Relaxed crystal structures

ScAl2 (P63/mmc), relaxed in r2SCAN:
{"group": "P6_3/mmc", "cell": {"a": 5.327, "c": 8.774}, "sites": [["Sc", "4f", "1/3", "2/3", 0.0669], ["Al", "2a", 0, 0, 0], ["Al", "6h", 0.8293, 0.6586, 0.25]]}

AcAl2 (P63/mmc), relaxed in r2SCAN:
{"group": "P6_3/mmc", "cell": {"a": 5.894, "c": 9.774}, "sites": [["Ac", "4f", "1/3", "2/3", 0.067], ["Al", "2a", 0, 0, 0], ["Al", "6h", 0.8307, 0.6614, 0.25]]}

ThMg2 (P63/mmc), relaxed in r2SCAN:
{"group": "P6_3/mmc", "cell": {"a": 6.104, "c": 9.729}, "sites": [["Th", "4f", "1/3", "2/3", 0.0666], ["Mg", "2a", 0, 0, 0], ["Mg", "6h", 0.8283, 0.6566, 0.25]]}

ThAl2 (P63/mmc), relaxed in r2SCAN:
{"group": "P6_3/mmc", "cell": {"a": 5.645, "c": 9.369}, "sites": [["Th", "4f", "1/3", "2/3", 0.0696], ["Al", "2a", 0, 0, 0], ["Al", "6h", 0.8312, 0.6624, 0.25]]}

CaAl2 (P63/mmc), relaxed in r2SCAN:
{"group": "P6_3/mmc", "cell": {"a": 5.635, "c": 9.282}, "sites": [["Ca", "4f", "1/3", "2/3", 0.0669], ["Al", "2a", 0, 0, 0], ["Al", "6h", 0.8313, 0.6626, 0.25]]}

YRu2 (P63/mmc), relaxed in PBE:
{"group": "P6_3/mmc", "cell": {"a": 5.267, "c": 8.93}, "sites": [["Y", "4f", "1/3", "2/3", 0.067], ["Ru", "2a", 0, 0, 0], ["Ru", "6h", 0.8296, 0.6592, 0.25]]}

Y2InAl3 (P63/mmc), relaxed in r2SCAN:
{"group": "P6_3/mmc", "cell": {"a": 5.585, "c": 9.493}, "sites": [["Y", "4f", "1/3", "2/3", 0.0728], ["In", "2a", 0, 0, 0], ["Al", "6h", 0.8266, 0.6532, 0.25]]}
